Relaxed structures: I4/mmm ZrAl3(101) on P63/mmc Ti3Al(10-10)

3 cells of ZrAl3(101) on 4 of Ti3Al(10-10), with [13-1] along [1-216]; the film is strained by +4.9% and −4.2% in the plane and +0.6% along its normal. The learned potential PET-MAD placed the film on the substrate, for up to three pairs of terminations. DFT then relaxed up to 6 Å on each side of the interface, with the rest of the substrate held and the rest of the film rigid, and the same atoms of each slab alone.

The interface (78 Al, 72 Ti and 18 Zr atoms), relaxed in r2SCAN+rVV10:
168
Lattice="9.2475 5.7405 0 -9.2475 5.7405 0 0 0 40.32" pbc="T T F"
Ti -1.16 1.369 7.41
Ti -5.783 4.375 7.407
Ti -1.16 4.375 7.407
Ti 3.464 4.375 7.407
Ti -5.784 7.109 7.41
Ti -1.16 7.109 7.41
Ti 3.464 7.109 7.41
Ti -1.16 10.115 7.407
Al -3.471 2.872 8.068
Al 1.153 2.872 8.068
Al -3.471 8.613 8.068
Al 1.153 8.613 8.068
Ti -8.093 5.742 8.193
Ti -3.469 5.742 8.193
Ti 1.155 5.742 8.193
Ti 5.778 5.742 8.193
Ti -1.157 2.871 9.709
Ti 3.466 2.871 9.709
Ti -1.157 8.611 9.709
Ti 3.466 8.611 9.709
Al -5.783 5.742 9.802
Al -1.159 5.742 9.802
Al 3.465 5.742 9.802
Al 8.088 5.742 9.802
Ti 1.154 1.414 10.566
Ti -3.47 4.33 10.566
Ti 1.153 4.33 10.566
Ti 5.777 4.33 10.566
Ti -3.469 7.154 10.566
Ti 1.155 7.154 10.566
Ti 5.778 7.154 10.566
Ti 1.153 10.07 10.566
Ti -1.156 1.405 12.264
Ti -5.78 4.335 12.264
Ti -1.156 4.335 12.264
Ti 3.468 4.335 12.264
Ti -5.78 7.146 12.264
Ti -1.156 7.146 12.264
Ti 3.468 7.146 12.264
Ti -1.156 10.076 12.264
Ti -3.468 2.87 13.11
Ti 1.156 2.87 13.11
Al -8.092 5.74 13.075
Al -3.468 5.74 13.075
Al 1.156 5.74 13.075
Al 5.78 5.74 13.075
Ti -3.468 8.611 13.11
Ti 1.156 8.611 13.11
Al -1.156 2.87 14.733
Al 3.468 2.87 14.733
Ti -5.78 5.74 14.698
Ti -1.156 5.74 14.698
Ti 3.468 5.74 14.698
Ti 8.092 5.74 14.698
Al -1.156 8.611 14.733
Al 3.468 8.611 14.733
Ti 1.156 1.465 15.544
Ti -3.468 4.276 15.544
Ti 1.156 4.276 15.544
Ti 5.78 4.276 15.544
Ti -3.468 7.205 15.544
Ti 1.156 7.205 15.544
Ti 5.78 7.205 15.544
Ti 1.156 10.016 15.544
Ti -1.189 7.188 17.131
Ti -1.125 1.444 17.219
Ti -1.155 4.242 17.158
Ti 3.527 7.192 17.216
Ti -1.142 10.003 17.166
Ti -5.774 4.259 17.275
Ti 3.467 4.271 17.293
Ti -5.792 7.187 17.303
Ti 1.143 5.799 18.038
Al 1.189 8.554 18.017
Al -3.468 2.895 18.056
Al 1.204 2.891 18.058
Ti -8.046 5.683 18.117
Ti 5.831 5.705 18.127
Al -3.556 8.578 18.11
Ti -3.528 5.729 18.179
Al -1.24 5.707 19.435
Ti -1.207 8.647 19.371
Ti -1.117 2.857 19.513
Al 8.194 5.705 19.749
Al 3.403 5.779 19.67
Ti 3.467 8.559 19.706
Al -5.69 5.696 19.93
Ti 3.508 2.899 19.982
Ti 5.763 7.127 20.343
Ti 1.236 1.446 20.436
Ti 1.098 4.519 20.386
Ti 1.214 9.822 20.439
Ti 5.787 4.382 20.544
Ti 0.569 7.192 20.689
Ti -3.331 3.989 20.817
Ti -3.113 7.236 20.875
Al -1.104 9.271 21.826
Al -1.117 1.783 21.903
Al -1.097 5.147 21.865
Al 2.665 7.358 22.198
Al -5.811 4.103 22.339
Al 3.486 4.851 22.316
Al 1.381 3.147 22.463
Al -8.236 5.559 22.486
Al -5.738 7.157 22.482
Zr 5.533 7.398 23.232
Zr -3.594 9.078 23.299
Zr -3.576 5.449 23.374
Al -1.408 7.248 23.528
Al 7.651 5.38 23.731
Al -1.555 3.517 23.901
Zr 0.745 5.4 24.042
Zr 0.641 9.155 24.123
Zr 0.465 1.556 24.401
Al 2.923 3.404 24.707
Al -6.38 5.421 24.699
Al 2.947 7.317 24.813
Al -4.169 3.504 25.243
Al 5.084 5.358 25.158
Al -4.199 7.288 25.279
Al -2.072 1.535 25.728
Al -1.953 5.462 25.712
Al -1.962 9.149 25.679
Al 0.246 7.271 26.139
Al 0.201 3.539 26.199
Al 0.144 11.061 26.198
Al 2.424 5.354 26.632
Al 2.39 1.551 26.69
Al 2.399 9.232 26.657
Zr 4.683 3.468 27.214
Zr -4.582 5.385 27.232
Zr 4.673 7.288 27.203
Al -2.494 3.465 27.673
Al 6.754 5.378 27.673
Al -2.494 7.292 27.673
Zr -0.386 1.552 28.123
Zr -0.386 5.379 28.123
Zr -0.386 9.206 28.123
Al 1.933 3.464 28.618
Al -7.314 5.377 28.618
Al 1.933 7.291 28.618
Al -5.107 3.468 29.197
Al 4.14 5.382 29.197
Al -5.107 7.295 29.197
Al -3.003 5.382 29.674
Al 6.244 7.295 29.674
Al -3.003 9.209 29.674
Al -0.909 3.467 30.052
Al 8.339 5.38 30.052
Al -0.909 7.294 30.052
Al 1.411 1.55 30.459
Al 1.411 5.377 30.459
Al 1.411 9.204 30.459
Zr 3.676 3.467 31.201
Zr -5.571 5.381 31.201
Zr 3.676 7.295 31.201
Al -3.399 3.468 31.712
Al 5.849 5.381 31.712
Al -3.399 7.295 31.712
Zr -1.303 1.553 31.995
Zr -1.303 5.38 31.995
Zr -1.303 9.207 31.995
Al 0.755 3.467 32.328
Al -8.492 5.38 32.328
Al 0.755 7.294 32.328
Al 2.347 1.553 32.977
Al 2.347 5.38 32.977
Al 2.347 9.207 32.977

The strained slab of I4/mmm ZrAl3(101) alone (54 Al and 18 Zr atoms), relaxed in r2SCAN+rVV10:
72
Lattice="9.2475 5.7405 0 -9.2475 5.7405 0 0 0 25.6" pbc="T T F"
Al -0.829 1.102 7.09
Al -0.851 3.734 7.108
Al -1.058 9.837 7.135
Al 1.805 3.39 7.706
Al -7.928 5.355 7.747
Al 1.917 7.33 7.822
Al -5.752 3.617 8.284
Al 3.534 5.35 8.314
Al -5.772 7.143 8.279
Zr 5.708 7.331 8.64
Zr -3.504 5.354 8.707
Zr -3.571 9.16 8.666
Al -1.443 7.302 8.881
Al 7.731 5.385 9.365
Al -1.566 3.451 9.509
Zr 0.648 5.357 9.559
Zr 0.615 1.583 9.681
Zr 0.656 9.156 9.657
Al 2.924 3.438 10.196
Al -6.382 5.371 10.23
Al 2.96 7.286 10.253
Al 5.181 5.367 10.641
Al -4.117 3.465 10.679
Al -4.113 7.269 10.653
Al -1.95 5.474 11.13
Al -1.954 9.108 11.104
Al -1.987 1.512 11.193
Al 0.243 3.482 11.646
Al 0.249 7.255 11.613
Al 0.199 11.096 11.631
Al 2.442 1.54 12.136
Al 2.449 5.355 12.119
Al 2.439 9.197 12.142
Zr 4.725 3.447 12.655
Zr -4.528 5.372 12.682
Zr 4.71 7.271 12.67
Al -2.451 3.449 13.129
Al 6.796 5.362 13.129
Al -2.451 7.276 13.129
Zr -0.343 1.536 13.58
Zr -0.343 5.363 13.58
Zr -0.343 9.19 13.58
Al 1.976 3.447 14.075
Al -7.272 5.361 14.075
Al 1.976 7.274 14.075
Al -5.065 3.452 14.654
Al 4.183 5.366 14.654
Al -5.065 7.279 14.654
Al -2.961 5.365 15.13
Al 6.287 7.279 15.13
Al -2.961 9.192 15.13
Al -0.866 3.45 15.509
Al 8.381 5.364 15.509
Al -0.866 7.277 15.509
Al 1.453 1.534 15.916
Al 1.453 5.361 15.916
Al 1.453 9.188 15.916
Zr 3.719 3.451 16.658
Zr -5.529 5.365 16.658
Zr 3.719 7.278 16.658
Al -3.356 3.452 17.169
Al 5.891 5.365 17.169
Al -3.356 7.279 17.169
Zr -1.261 1.537 17.452
Zr -1.261 5.364 17.452
Zr -1.261 9.191 17.452
Al 0.798 3.45 17.785
Al -8.45 5.364 17.785
Al 0.798 7.277 17.785
Al 2.389 1.536 18.434
Al 2.389 5.363 18.434
Al 2.389 9.19 18.434

The interface (78 Al, 72 Ti and 18 Zr atoms), relaxed in r2SCAN+rVV10:
168
Lattice="9.2475 5.7405 0 -9.2475 5.7405 0 0 0 40.32" pbc="T T F"
Al -1.158 2.874 7.347
Al 3.466 2.874 7.347
Ti -5.781 5.745 7.308
Ti -1.157 5.745 7.308
Ti 3.467 5.745 7.308
Ti 8.091 5.745 7.308
Al -1.158 8.614 7.347
Al 3.466 8.614 7.347
Ti 1.154 1.465 8.162
Ti -3.463 4.28 8.162
Ti 1.161 4.28 8.162
Ti 5.785 4.28 8.162
Ti -3.469 7.205 8.162
Ti 1.154 7.205 8.162
Ti 5.778 7.205 8.162
Ti 1.161 10.021 8.162
Ti -1.159 1.438 9.797
Ti -5.779 4.302 9.799
Ti -1.155 4.302 9.799
Ti 3.468 4.302 9.799
Ti -5.782 7.178 9.797
Ti -1.159 7.178 9.797
Ti 3.465 7.178 9.797
Ti -1.155 10.043 9.799
Al -3.472 2.872 10.631
Al 1.152 2.872 10.631
Al -3.472 8.612 10.631
Al 1.152 8.612 10.631
Ti -8.091 5.743 10.656
Ti -3.468 5.743 10.656
Ti 1.156 5.743 10.656
Ti 5.78 5.743 10.656
Ti -1.156 2.87 12.241
Ti 3.468 2.87 12.241
Ti -1.156 8.611 12.241
Ti 3.468 8.611 12.241
Al -5.78 5.74 12.276
Al -1.156 5.74 12.276
Al 3.468 5.74 12.276
Al 8.092 5.74 12.276
Ti 1.156 1.405 13.087
Ti -3.468 4.335 13.087
Ti 1.156 4.335 13.087
Ti 5.78 4.335 13.087
Ti -3.468 7.146 13.087
Ti 1.156 7.146 13.087
Ti 5.78 7.146 13.087
Ti 1.156 10.076 13.087
Ti -1.156 1.405 14.778
Ti -5.78 4.335 14.778
Ti -1.156 4.335 14.778
Ti 3.468 4.335 14.778
Ti -5.78 7.146 14.778
Ti -1.156 7.146 14.778
Ti 3.468 7.146 14.778
Ti -1.156 10.076 14.778
Ti -3.468 2.87 15.624
Ti 1.156 2.87 15.624
Al -8.092 5.74 15.59
Al -3.468 5.74 15.59
Al 1.156 5.74 15.59
Al 5.78 5.74 15.59
Ti -3.468 8.611 15.624
Ti 1.156 8.611 15.624
Ti -5.768 5.745 17.134
Ti 3.478 5.736 17.133
Al 3.423 8.609 17.145
Al -1.11 2.868 17.308
Al 3.473 2.87 17.256
Ti -1.15 5.73 17.272
Ti 8.097 5.747 17.27
Al -1.152 8.61 17.36
Ti -3.489 4.241 17.988
Ti 5.761 7.237 17.988
Ti 1.189 1.393 18.079
Ti 1.19 4.345 18.082
Ti 5.809 4.303 18.063
Ti -3.437 7.179 18.062
Ti 1.094 7.189 18.09
Ti 1.095 10.034 18.084
Ti -5.94 4.317 19.433
Ti 3.315 7.152 19.43
Ti 3.573 4.368 19.685
Ti -5.678 7.106 19.673
Ti -1.153 1.479 19.888
Ti -1.16 4.24 19.885
Ti -1.076 7.096 20.128
Ti -1.071 10.107 20.123
Al -3.898 2.868 20.424
Al 1.255 2.866 20.368
Ti -3.476 5.53 20.43
Ti 5.778 5.946 20.438
Al -3.406 8.604 20.452
Ti 1.239 5.506 20.815
Ti -8.002 5.967 20.82
Al 1.354 8.599 20.903
Al -5.699 4.898 21.929
Al 3.544 6.569 21.927
Al 3.387 2.85 21.964
Al -2.25 2.851 22.329
Al -1.336 5.377 22.448
Al 7.912 6.072 22.448
Al 5.526 4.537 22.533
Al -3.705 6.924 22.538
Al -1.358 8.604 22.625
Zr 0.628 2.857 23.151
Zr 0.921 6.829 23.379
Zr 0.923 10.371 23.378
Al 2.843 4.775 23.819
Al -6.402 6.682 23.827
Al 3.062 8.6 23.785
Zr -4.155 4.754 24.28
Zr 5.091 6.704 24.279
Zr -4.349 8.6 24.531
Al 7.3 4.712 24.792
Al -1.946 6.745 24.791
Al -1.907 2.858 24.897
Al 0.242 0.919 25.219
Al 0.242 4.798 25.218
Al 0.259 8.6 25.347
Al 2.337 2.86 25.767
Al -6.788 4.758 25.791
Al 2.458 6.698 25.79
Al -4.586 2.858 26.277
Al 4.591 4.819 26.316
Al -4.656 6.639 26.316
Al -2.408 4.795 26.737
Al 6.84 6.661 26.738
Al -2.412 8.599 26.779
Zr -0.143 2.859 27.264
Zr -0.138 6.681 27.296
Zr -0.138 10.518 27.297
Al 1.93 4.771 27.76
Al -7.317 6.685 27.76
Al 1.93 8.598 27.76
Zr 4.038 2.859 28.211
Zr -5.209 4.772 28.211
Zr 4.038 6.686 28.211
Al -2.89 2.856 28.706
Al 6.357 4.77 28.706
Al -2.89 6.684 28.706
Al -0.683 0.948 29.285
Al -0.683 4.775 29.285
Al -0.683 8.602 29.285
Al 1.421 2.861 29.761
Al 1.421 6.688 29.761
Al 1.421 10.515 29.761
Al 3.515 4.773 30.14
Al -5.732 6.687 30.14
Al 3.515 8.6 30.14
Al -3.413 4.77 30.547
Al 5.835 6.683 30.547
Al -3.413 8.597 30.547
Zr -1.147 2.86 31.289
Zr -1.147 6.687 31.289
Zr -1.147 10.514 31.289
Al 1.025 0.947 31.8
Al 1.025 4.774 31.8
Al 1.025 8.601 31.8
Zr 3.121 2.859 32.083
Zr -6.127 4.773 32.083
Zr 3.121 6.686 32.083
Al -4.068 2.859 32.415
Al 5.179 4.773 32.415
Al -4.068 6.686 32.415
Al -2.476 4.772 33.065
Al 6.771 6.686 33.065
Al -2.477 8.599 33.065

The interface (78 Al, 72 Ti and 18 Zr atoms), relaxed in r2SCAN+rVV10:
168
Lattice="9.2475 5.7405 0 -9.2475 5.7405 0 0 0 40.32" pbc="T T F"
Ti -1.16 1.369 7.331
Ti -5.783 4.375 7.329
Ti -1.16 4.375 7.329
Ti 3.464 4.375 7.329
Ti -5.784 7.109 7.331
Ti -1.16 7.109 7.331
Ti 3.464 7.109 7.331
Ti -1.16 10.115 7.329
Al -3.471 2.872 7.989
Al 1.153 2.872 7.989
Al -3.471 8.613 7.989
Al 1.153 8.613 7.989
Ti -8.093 5.742 8.114
Ti -3.469 5.742 8.114
Ti 1.155 5.742 8.114
Ti 5.778 5.742 8.114
Ti -1.157 2.871 9.63
Ti 3.466 2.871 9.63
Ti -1.157 8.611 9.63
Ti 3.466 8.611 9.63
Al -5.783 5.742 9.723
Al -1.159 5.742 9.723
Al 3.465 5.742 9.723
Al 8.088 5.742 9.723
Ti 1.154 1.414 10.487
Ti -3.47 4.33 10.488
Ti 1.153 4.33 10.488
Ti 5.777 4.33 10.488
Ti -3.469 7.154 10.487
Ti 1.155 7.154 10.487
Ti 5.778 7.154 10.487
Ti 1.153 10.07 10.488
Ti -1.156 1.405 12.185
Ti -5.78 4.335 12.185
Ti -1.156 4.335 12.185
Ti 3.468 4.335 12.185
Ti -5.78 7.146 12.185
Ti -1.156 7.146 12.185
Ti 3.468 7.146 12.185
Ti -1.156 10.076 12.185
Ti -3.468 2.87 13.031
Ti 1.156 2.87 13.031
Al -8.092 5.74 12.997
Al -3.468 5.74 12.997
Al 1.156 5.74 12.997
Al 5.78 5.74 12.997
Ti -3.468 8.611 13.031
Ti 1.156 8.611 13.031
Ti -5.78 5.74 14.619
Ti -1.156 5.74 14.619
Ti 3.468 5.74 14.619
Ti 8.092 5.74 14.619
Al -1.156 2.87 14.654
Al 3.468 2.87 14.654
Al -1.156 8.611 14.654
Al 3.468 8.611 14.654
Ti 1.156 1.465 15.465
Ti -3.468 4.276 15.465
Ti 1.156 4.276 15.465
Ti 5.78 4.276 15.465
Ti -3.468 7.205 15.465
Ti 1.156 7.205 15.465
Ti 5.78 7.205 15.465
Ti 1.156 10.016 15.465
Ti -1.207 1.45 17.085
Ti -1.206 4.291 17.087
Ti -5.788 4.267 17.188
Ti 3.494 4.271 17.165
Ti -5.753 7.209 17.163
Ti -1.181 7.217 17.157
Ti 3.459 7.212 17.188
Ti -1.181 10.003 17.154
Al 1.155 2.868 17.86
Ti 1.165 5.691 17.924
Ti -8.083 5.791 17.92
Al -3.568 2.869 18.034
Al 1.139 8.61 17.951
Ti -3.521 5.721 18.113
Ti 5.723 5.758 18.115
Al -3.427 8.611 18.07
Ti -1.219 2.87 19.297
Al 8.065 5.752 19.446
Ti 3.449 2.868 19.53
Al -1.18 5.728 19.458
Al -5.787 5.745 19.724
Al 3.462 5.733 19.736
Ti -1.155 8.616 19.839
Ti 3.495 8.608 19.804
Ti 1.045 1.479 20.222
Ti 1.057 4.255 20.219
Ti 1.161 7.104 20.228
Ti 1.165 10.119 20.222
Ti -3.36 4.305 20.639
Ti 5.7 4.3 20.606
Ti -3.553 7.178 20.597
Ti 5.893 7.178 20.642
Al -0.92 2.892 21.83
Al -1.135 6.643 21.833
Al -1.114 10.62 21.83
Zr 3.016 2.895 22.433
Al 0.664 8.623 22.395
Zr -6.289 4.834 22.554
Zr 2.958 6.691 22.557
Al 0.7 0.885 22.736
Al 0.696 4.909 22.716
Al -4.204 2.889 23.016
Al 5.029 4.845 23.213
Al -4.219 6.683 23.213
Zr -2.189 8.634 23.609
Zr -2.116 4.801 23.721
Zr 7.137 6.723 23.72
Al 0.056 2.898 24.42
Al 0.082 6.825 24.361
Al 0.082 10.434 24.36
Al 2.425 8.633 24.617
Al 2.52 4.797 24.668
Al -6.718 6.73 24.67
Al 4.54 2.894 25.115
Al -4.716 4.764 25.109
Al 4.533 6.76 25.11
Al -2.567 2.891 25.683
Al 6.656 4.792 25.658
Al -2.594 6.732 25.658
Al -0.35 0.948 26.195
Al -0.352 4.836 26.198
Al -0.386 8.632 26.252
Zr 1.97 2.894 26.667
Zr -7.28 4.795 26.66
Zr 1.967 6.733 26.661
Al 4.047 4.811 27.138
Al -5.2 6.716 27.138
Al 4.039 8.633 27.15
Zr -3.13 4.804 27.63
Zr 6.118 6.718 27.63
Zr -3.13 8.631 27.63
Al -0.839 2.891 28.139
Al -0.839 6.718 28.139
Al -0.839 10.545 28.139
Al 1.383 0.983 28.615
Al 1.383 4.81 28.615
Al 1.383 8.637 28.615
Al 3.546 2.896 29.15
Al -5.701 4.809 29.15
Al 3.546 6.723 29.15
Al -3.53 2.893 29.647
Al 5.717 4.807 29.647
Al -3.53 6.72 29.647
Al -1.319 0.977 30.079
Al -1.319 4.804 30.079
Al -1.319 8.631 30.079
Zr 0.942 2.896 30.526
Zr 0.942 6.723 30.526
Zr 0.942 10.55 30.526
Al 3.041 4.81 31.144
Al -6.206 6.723 31.144
Al 3.041 8.637 31.144
Zr -4.095 4.81 31.619
Zr 5.152 6.723 31.619
Zr -4.095 8.637 31.619
Al -1.753 2.892 31.991
Al 7.495 4.806 31.991
Al -1.753 6.719 31.991
Al 0.36 0.981 32.558
Al 0.36 4.808 32.558
Al 0.36 8.635 32.558
Al 2.465 2.897 33.066
Al -6.782 4.81 33.066
Al 2.465 6.724 33.066

The strained slab of I4/mmm ZrAl3(101) alone (54 Al and 18 Zr atoms), relaxed in r2SCAN+rVV10:
72
Lattice="9.2475 5.7405 0 -9.2475 5.7405 0 0 0 25.6" pbc="T T F"
Al -0.935 2.891 7.239
Al -0.935 6.718 7.239
Al -0.935 10.545 7.239
Al 0.716 0.978 7.728
Al 0.716 4.805 7.728
Al 0.716 8.632 7.728
Zr 2.787 2.892 8.104
Zr -6.46 4.805 8.104
Zr 2.787 6.718 8.104
Al -4.329 2.891 8.445
Al 4.918 4.805 8.445
Al -4.329 6.718 8.445
Zr -2.158 4.805 9.006
Zr 7.089 6.718 9.006
Zr -2.158 8.632 9.006
Al 0.1 2.891 9.685
Al 0.1 6.718 9.685
Al 0.1 10.545 9.685
Al 2.387 4.805 10.065
Al -6.86 6.719 10.065
Al 2.387 8.632 10.065
Al 4.489 2.891 10.47
Al -4.758 4.805 10.47
Al 4.489 6.718 10.47
Al -2.614 2.89 10.992
Al 6.634 4.804 10.992
Al -2.614 6.717 10.992
Al -0.425 0.977 11.537
Al -0.425 4.804 11.537
Al -0.425 8.632 11.537
Zr 1.912 2.893 12.023
Zr -7.336 4.806 12.023
Zr 1.912 6.72 12.023
Al 4 4.805 12.486
Al -5.247 6.719 12.486
Al 4 8.632 12.486
Zr -3.177 4.803 12.969
Zr 6.071 6.717 12.969
Zr -3.177 8.63 12.969
Al -0.886 2.89 13.478
Al -0.886 6.717 13.478
Al -0.886 10.544 13.478
Al 1.335 0.982 13.954
Al 1.335 4.809 13.954
Al 1.335 8.636 13.954
Al 3.499 2.895 14.489
Al -5.749 4.808 14.489
Al 3.499 6.722 14.489
Al -3.578 2.892 14.986
Al 5.67 4.806 14.986
Al -3.578 6.719 14.986
Al -1.366 0.976 15.419
Al -1.366 4.803 15.419
Al -1.366 8.63 15.419
Zr 0.895 2.895 15.865
Zr 0.895 6.722 15.865
Zr 0.895 10.549 15.865
Al 2.994 4.809 16.484
Al -6.253 6.722 16.484
Al 2.994 8.636 16.484
Zr -4.143 4.809 16.959
Zr 5.105 6.722 16.959
Zr -4.143 8.636 16.959
Al -1.8 2.891 17.33
Al 7.447 4.804 17.33
Al -1.8 6.718 17.33
Al 0.313 0.98 17.897
Al 0.313 4.807 17.897
Al 0.313 8.634 17.897
Al 2.418 2.896 18.405
Al -6.83 4.809 18.405
Al 2.418 6.723 18.405
